Relaxed structures: P-3m1 Sm2O2S(01-11) on P42/mnm TiO2(100)

2 cells of Sm2O2S(01-11) on 4 of TiO2(100), with [2-1-10] along [01-2]; the film is strained by −3.5% and −3.9% in the plane and +3.5% along its normal. The learned potential PET-MAD placed the film on the substrate, for up to three pairs of terminations. DFT then relaxed up to 6 Å on each side of the interface, with the rest of the substrate held and the rest of the film rigid, and the same atoms of each slab alone.

The interface (88 O, 12 S, 24 Sm and 32 Ti atoms), relaxed in r2SCAN+rVV10:
156
Lattice="5.9148 4.5875 0 -5.9148 4.5875 0 0 0 50.4" pbc="T T F"
O -0.002 1.715 7.176
O -2.959 6.302 7.176
O -0.002 6.302 7.176
O 2.956 6.302 7.176
Ti -1.482 2.211 8.151
Ti 1.475 2.211 8.151
Ti -1.482 6.798 8.151
Ti 1.475 6.798 8.151
O -2.955 3.413 8.932
O 0.003 3.413 8.932
O 2.96 3.413 8.932
O 0.003 8 8.932
O -4.435 5.592 9.519
O -1.478 5.592 9.519
O 1.48 5.592 9.519
O 4.437 5.592 9.519
Ti -2.967 4.555 10.392
Ti -0.01 4.555 10.392
Ti 2.948 4.555 10.392
Ti -0.01 9.142 10.392
O -4.437 3.74 11.287
O -1.479 3.74 11.287
O 1.478 3.74 11.287
O 4.436 3.74 11.287
O 0.001 1.45 11.801
O -2.957 6.037 11.801
O 0 6.037 11.801
O 2.958 6.037 11.801
Ti -1.479 2.294 12.706
Ti 1.479 2.294 12.706
Ti -1.479 6.881 12.706
Ti 1.479 6.881 12.706
O -2.957 3.192 13.604
O 0 3.192 13.604
O 2.957 3.192 13.604
O 0 7.779 13.604
O -4.436 5.485 14.102
O -1.479 5.485 14.102
O 1.479 5.485 14.102
O 4.436 5.485 14.102
Ti 0 0 15
Ti -2.957 4.588 15
Ti 0 4.588 15
Ti 2.957 4.588 15
O -4.436 3.689 15.898
O -1.479 3.69 15.898
O 1.479 3.689 15.898
O 4.436 3.689 15.898
O 0 1.396 16.395
O -2.957 5.983 16.395
O 0 5.983 16.395
O 2.957 5.983 16.395
Ti -1.479 2.294 17.293
Ti 1.479 2.294 17.293
Ti -1.479 6.881 17.293
Ti 1.479 6.881 17.293
O -2.957 3.192 18.191
O 0 3.192 18.191
O 2.957 3.192 18.191
O 0 7.779 18.191
O -4.436 5.485 18.689
O -1.479 5.485 18.689
O 1.479 5.485 18.689
O 4.436 5.485 18.689
Ti 0 0 19.587
Ti -2.957 4.588 19.587
Ti 0 4.588 19.587
Ti 2.957 4.588 19.587
O -4.439 3.71 20.449
O -1.471 3.699 20.483
O 1.475 3.711 20.478
O 4.429 3.712 20.491
O -0.015 1.393 21.017
O -2.942 5.98 21.035
O -0.037 6.011 21.011
O 2.988 5.995 20.994
Ti -1.501 2.246 21.846
Ti 1.507 2.218 21.857
Ti 1.413 6.897 21.934
Ti -1.396 6.964 21.948
O -2.978 3.3 22.692
O 0.019 3.277 22.751
O 2.935 3.283 22.763
O 0.019 7.872 22.761
O 1.504 5.611 23.246
O -4.458 5.703 23.364
O -1.45 5.696 23.449
O 4.381 5.708 23.443
Ti -2.922 4.505 24.035
Ti -0.04 4.49 24.095
Ti 2.976 4.512 24.087
Ti -0.002 0.291 24.528
O -1.49 3.742 24.97
O 4.414 3.796 25.038
O -4.286 4.123 25.196
O 1.444 4.282 25.252
O -0.166 1.108 26.122
O 2.738 2.612 26.894
Sm -4.077 5.339 27.438
Sm -1.123 7.656 27.351
S -1.244 4.931 27.647
S 1.64 7.089 27.605
Sm -1.513 2.221 27.651
Sm 1.517 4.283 27.708
O 3.715 4.777 28.377
O 0.542 2.335 28.533
O -3.789 5.022 29.703
O -0.839 7.359 29.672
Sm -1.668 5.382 30.463
Sm 1.283 7.642 30.464
S -1.867 2.566 30.616
S 1.115 4.828 30.603
Sm 0.895 2.021 30.827
Sm 3.876 4.341 30.787
O 0.058 0.046 31.609
O 3.026 2.363 31.595
O -1.365 4.999 32.771
O 1.592 7.293 32.771
Sm -2.22 3.094 33.531
Sm 0.738 5.387 33.531
S 0.542 2.505 33.718
S 3.499 4.799 33.718
Sm -2.61 6.502 33.905
Sm 0.347 8.796 33.905
O -3.466 4.598 34.666
O -0.508 6.891 34.666
O -1.952 2.7 35.888
O 1.005 4.993 35.888
Sm 0.151 3.088 36.648
Sm 3.108 5.382 36.648
S -0.046 0.206 36.836
S 2.912 2.5 36.836
Sm -3.197 4.202 37.022
Sm -0.24 6.496 37.022
O -1.096 4.592 37.783
O 1.862 6.886 37.783
O 0.423 2.678 38.895
O 3.38 4.972 38.895
Sm -0.441 0.734 39.599
Sm 2.517 3.028 39.599
S -3.574 4.768 39.777
S -0.617 7.062 39.777
Sm -0.8 4.24 40.014
Sm 2.158 6.534 40.014
O -1.662 2.305 40.721
O 1.295 4.599 40.721
O -0.132 0.32 41.768
O 2.825 2.614 41.768
Sm -3.973 5.289 42.5
Sm -1.016 7.583 42.5
Sm -1.332 1.868 42.908
Sm 1.626 4.162 42.908
S -1.224 4.794 42.924
S 1.733 7.087 42.924
O 0.762 2.223 43.535
O 3.72 4.516 43.535

The strained slab of P-3m1 Sm2O2S(01-11) alone (24 O, 12 S and 24 Sm atoms), relaxed in r2SCAN+rVV10:
60
Lattice="5.9148 4.5875 0 -5.9148 4.5875 0 0 0 30.24" pbc="T T F"
O -0.415 0.628 6.536
O 2.542 2.922 6.536
S -1.377 4.929 7.215
Sm -4.203 5.524 7.214
S 1.58 7.223 7.215
Sm -1.245 7.818 7.214
Sm -1.592 2.148 7.647
Sm 1.365 4.441 7.647
O 0.51 2.49 8.438
O 3.468 4.784 8.438
O -3.87 5.089 9.485
O -0.912 7.382 9.485
Sm -1.755 5.419 10.265
Sm 1.202 7.713 10.265
S -1.952 2.613 10.497
S 1.006 4.907 10.497
Sm 0.821 2.077 10.679
Sm 3.779 4.371 10.679
O -0.011 0.091 11.432
O 2.946 2.385 11.432
O -1.455 5.057 12.613
O 1.502 7.351 12.613
Sm -2.31 3.152 13.373
Sm 0.647 5.446 13.373
S 0.451 2.563 13.561
S 3.409 4.857 13.561
Sm -2.7 6.56 13.747
Sm 0.257 8.854 13.747
O -3.556 4.656 14.508
O -0.599 6.95 14.508
O -2.042 2.758 15.73
O 0.915 5.051 15.73
Sm 0.06 3.146 16.49
Sm 3.018 5.44 16.49
S -0.136 0.264 16.678
S 2.821 2.558 16.678
Sm -3.287 4.261 16.864
Sm -0.33 6.554 16.864
O -1.186 4.65 17.625
O 1.772 6.944 17.625
O 0.332 2.736 18.738
O 3.29 5.03 18.738
Sm -0.531 0.792 19.441
Sm 2.426 3.086 19.441
S -3.664 4.826 19.619
S -0.707 7.12 19.619
Sm -0.89 4.299 19.856
Sm 2.067 6.592 19.856
O -1.753 2.363 20.564
O 1.205 4.657 20.564
O -0.222 0.378 21.61
O 2.735 2.672 21.61
Sm -4.063 5.347 22.342
Sm -1.106 7.641 22.342
Sm -1.422 1.926 22.75
Sm 1.536 4.22 22.75
S -1.315 4.852 22.766
S 1.643 7.146 22.766
O 0.672 2.281 23.377
O 3.629 4.574 23.377
